Relaxed structures: Cmc21 Si2N2O(110) on Fd-3m C(110)

2 cells of Si2N2O(110) on 6 of C(110), with [001] along [1-10]; the film is strained by +3.8% and +2.3% in the plane and −1.8% along its normal. The learned potential PET-MAD placed the film on the substrate, for up to three pairs of terminations. DFT then relaxed up to 6 Å on each side of the interface, with the rest of the substrate held and the rest of the film rigid, and the same atoms of each slab alone.

The interface (132 C, 12 H, 32 N, 16 O and 32 Si atoms), relaxed in r2SCAN+rVV10:
224
Lattice="5.0329 0 0 0 10.6764 0 0 0 46.08" pbc="T T F"
H 2.515 1.197 7.039
H 5.032 1.197 7.039
H 1.258 3.25 7.04
H 3.774 3.25 7.04
H 2.515 4.755 7.039
H 5.032 4.755 7.039
H 1.258 6.809 7.04
H 3.774 6.809 7.04
H 2.515 8.314 7.039
H 5.032 8.314 7.039
H 1.258 10.368 7.04
H 3.774 10.368 7.04
C 0 1.797 7.951
C 2.516 1.797 7.951
C 1.258 2.65 7.951
C 3.775 2.65 7.951
C 0 5.356 7.951
C 2.516 5.356 7.951
C 1.258 6.209 7.951
C 3.775 6.209 7.951
C 0 8.915 7.951
C 2.516 8.915 7.951
C 1.258 9.768 7.951
C 3.775 9.768 7.951
C 1.258 0.003 9.179
C 3.774 0.003 9.179
C 0 0.886 9.18
C 2.516 0.886 9.18
C 1.258 3.561 9.179
C 3.774 3.561 9.179
C 0 4.444 9.18
C 2.516 4.444 9.18
C 1.258 7.12 9.179
C 3.774 7.12 9.179
C 0 8.003 9.18
C 2.516 8.003 9.18
C 0 1.778 10.435
C 2.517 1.778 10.435
C 1.258 2.669 10.435
C 3.774 2.669 10.435
C 0 5.337 10.435
C 2.517 5.337 10.435
C 1.258 6.227 10.435
C 3.774 6.227 10.435
C 0 8.896 10.435
C 2.517 8.896 10.435
C 1.258 9.786 10.435
C 3.774 9.786 10.435
C 1.258 0 11.69
C 3.775 0 11.69
C 0 0.89 11.69
C 2.517 0.89 11.69
C 1.258 3.559 11.69
C 3.775 3.559 11.69
C 0 4.449 11.69
C 2.517 4.449 11.69
C 1.258 7.118 11.69
C 3.775 7.118 11.69
C 0 8.007 11.69
C 2.517 8.007 11.69
C 0 1.779 12.948
C 2.517 1.779 12.948
C 1.258 2.669 12.948
C 3.775 2.669 12.948
C 0 5.338 12.948
C 2.517 5.338 12.948
C 1.258 6.228 12.948
C 3.775 6.228 12.948
C 0 8.897 12.948
C 2.517 8.897 12.948
C 1.258 9.787 12.948
C 3.775 9.787 12.948
C 1.258 0 14.206
C 3.775 0 14.206
C 0 0.89 14.206
C 2.517 0.89 14.206
C 1.258 3.559 14.206
C 3.775 3.559 14.206
C 0 4.449 14.206
C 2.517 4.449 14.206
C 1.258 7.118 14.206
C 3.775 7.118 14.206
C 0 8.007 14.206
C 2.517 8.007 14.206
C 0 1.779 15.464
C 2.517 1.779 15.464
C 1.258 2.669 15.464
C 3.775 2.669 15.464
C 0 5.338 15.464
C 2.517 5.338 15.464
C 1.258 6.228 15.464
C 3.775 6.228 15.464
C 0 8.897 15.464
C 2.517 8.897 15.464
C 1.258 9.787 15.464
C 3.775 9.787 15.464
C 1.258 0 16.723
C 3.775 0 16.723
C 0 0.89 16.723
C 2.517 0.89 16.723
C 1.258 3.559 16.723
C 3.775 3.559 16.723
C 0 4.449 16.723
C 2.517 4.449 16.723
C 1.258 7.118 16.723
C 3.775 7.118 16.723
C 0 8.007 16.723
C 2.517 8.007 16.723
C 0.018 8.871 17.939
C 3.803 9.758 17.949
C 0 1.787 17.989
C 2.531 1.759 17.999
C 1.256 2.662 17.991
C 3.754 2.685 18
C 2.486 5.364 17.954
C 5.017 5.359 17.996
C 3.76 6.241 17.985
C 1.246 6.253 17.953
C 2.526 8.889 17.988
C 1.272 9.767 17.995
C 0.036 0.822 19.247
C 2.357 4.587 19.244
C 4.982 8.04 19.231
C 3.927 10.537 19.227
C 1.215 3.624 19.253
C 5.008 4.496 19.299
C 1.342 7.079 19.255
C 3.787 7.137 19.256
C 2.501 8.02 19.279
C 1.273 10.626 19.307
C 2.579 0.708 19.375
C 3.705 3.733 19.369
C 4.67 9.195 20.209
C 2.527 1.862 20.317
C 5.023 1.894 20.294
C 1.261 2.553 20.296
C 3.755 2.58 20.302
C 1.671 5.856 20.264
C 4.012 6.318 20.494
C 0.233 5.398 20.556
C 2.286 8.842 20.571
C 1.023 9.761 20.611
C 3.467 9.183 21.139
C 2.938 5.845 21.171
N 3.254 4.96 22.259
N 3.692 9.932 22.29
Si 0.369 10.381 22.34
Si 5.014 5.108 22.359
O 0.453 1.199 22.96
O 0.436 6.562 22.968
N 0.823 3.924 23.305
N 1.093 9.234 23.424
Si 2.512 4.245 23.645
Si 2.777 9.508 23.729
Si 0.093 2.479 23.91
Si 0.232 7.827 23.977
N 3.404 2.784 24.149
N 3.553 8.059 24.298
O 2.925 0.125 24.715
O 2.75 5.365 24.821
Si 2.643 1.645 25.262
Si 2.693 6.922 25.327
N 0.941 2.052 25.38
N 1.021 7.378 25.437
N 3.468 1.728 26.803
N 3.513 7.028 26.839
Si 0.14 2.125 26.914
Si 0.166 7.459 26.927
O 0.352 3.648 27.461
O 0.352 8.986 27.461
N 0.96 0.981 27.965
N 0.96 6.319 27.965
Si 2.669 1.233 28.285
Si 2.669 6.572 28.285
Si 0.154 4.877 28.521
Si 0.154 10.215 28.521
N 3.478 5.13 28.843
N 3.478 10.468 28.843
O 2.868 2.46 29.345
O 2.868 7.798 29.345
Si 2.67 3.99 29.889
Si 2.67 9.328 29.889
N 0.971 4.394 29.976
N 0.971 9.733 29.976
N 3.487 4.1 31.413
N 3.487 9.438 31.413
Si 0.153 4.504 31.499
Si 0.153 9.843 31.499
O 0.352 0.694 32.044
O 0.352 6.032 32.044
N 0.96 3.365 32.548
N 0.96 8.703 32.548
Si 2.669 3.617 32.868
Si 2.669 8.955 32.868
Si 0.154 1.922 33.104
Si 0.154 7.26 33.104
N 3.478 2.176 33.426
N 3.478 7.514 33.426
O 2.868 4.844 33.928
O 2.868 10.182 33.928
Si 2.668 1.033 34.468
Si 2.668 6.371 34.468
N 0.975 1.433 34.553
N 0.975 6.771 34.553
N 3.488 1.125 35.993
N 3.488 6.463 35.993
Si 0.154 1.558 36.075
Si 0.154 6.896 36.075
O 0.288 3.117 36.538
O 0.288 8.456 36.538
N 0.969 0.429 37.139
N 0.969 5.767 37.139
Si 2.681 0.631 37.443
Si 2.681 5.97 37.443
Si 0.192 4.279 37.724
Si 0.192 9.617 37.724
N 3.503 4.535 38.007
N 3.503 9.873 38.007
O 3.022 1.839 38.532
O 3.022 7.178 38.532
Si 2.487 3.346 38.638
Si 2.487 8.684 38.638
N 0.99 3.72 39.073
N 0.99 9.059 39.073

The strained slab of Cmc21 Si2N2O(110) alone (32 N, 16 O and 32 Si atoms), relaxed in r2SCAN+rVV10:
80
Lattice="5.0329 0 0 0 10.6764 0 0 0 30.24" pbc="T T F"
N 3.614 4.761 6.743
N 3.614 10.099 6.743
Si 0.08 5.132 7.165
Si 0.08 10.47 7.165
O 0.62 1.298 7.276
O 0.62 6.637 7.276
N 1.093 3.936 7.795
N 1.093 9.274 7.795
Si 2.817 4.194 8.086
Si 2.816 9.532 8.086
Si 0.273 2.503 8.367
Si 0.273 7.841 8.367
N 3.593 2.7 8.665
N 3.593 8.038 8.665
O 2.904 0.008 9.28
O 2.904 5.346 9.28
Si 2.778 1.572 9.734
Si 2.778 6.91 9.734
N 1.079 2.013 9.817
N 1.079 7.351 9.817
N 3.598 1.697 11.257
Si 0.259 2.102 11.346
N 3.599 7.035 11.257
Si 0.26 7.44 11.346
O 0.461 3.627 11.887
O 0.461 8.965 11.887
N 1.07 0.96 12.39
N 1.07 6.298 12.39
Si 2.779 1.212 12.71
Si 2.779 6.55 12.71
Si 0.264 4.855 12.946
Si 0.264 10.194 12.946
N 3.588 5.109 13.268
N 3.588 10.447 13.268
O 2.978 2.439 13.771
O 2.978 7.777 13.771
Si 2.78 3.969 14.315
Si 2.78 9.307 14.315
N 1.081 4.373 14.402
N 1.081 9.711 14.402
N 3.596 4.079 15.838
N 3.596 9.417 15.838
Si 0.262 4.483 15.925
Si 0.262 9.821 15.925
O 0.461 0.672 16.47
O 0.461 6.011 16.47
N 1.07 3.343 16.973
N 1.07 8.682 16.973
Si 2.779 3.596 17.293
Si 2.779 8.934 17.293
Si 0.264 1.901 17.529
Si 0.264 7.239 17.529
N 3.588 2.154 17.851
N 3.588 7.493 17.851
O 2.978 4.823 18.354
O 2.978 10.161 18.354
Si 2.778 1.012 18.894
Si 2.778 6.35 18.894
N 1.084 1.411 18.979
N 1.084 6.75 18.979
N 3.598 1.104 20.419
N 3.598 6.442 20.419
Si 0.263 1.537 20.5
Si 0.263 6.875 20.5
O 0.397 3.096 20.964
O 0.397 8.434 20.964
N 1.079 0.407 21.564
N 1.079 5.746 21.564
Si 2.791 0.61 21.869
Si 2.791 5.949 21.869
Si 0.302 4.258 22.149
Si 0.302 9.596 22.149
N 3.613 4.514 22.432
N 3.613 9.852 22.432
O 3.132 1.818 22.958
O 3.132 7.157 22.958
Si 2.596 3.325 23.064
Si 2.596 8.663 23.064
N 1.1 3.699 23.499
N 1.1 9.037 23.499
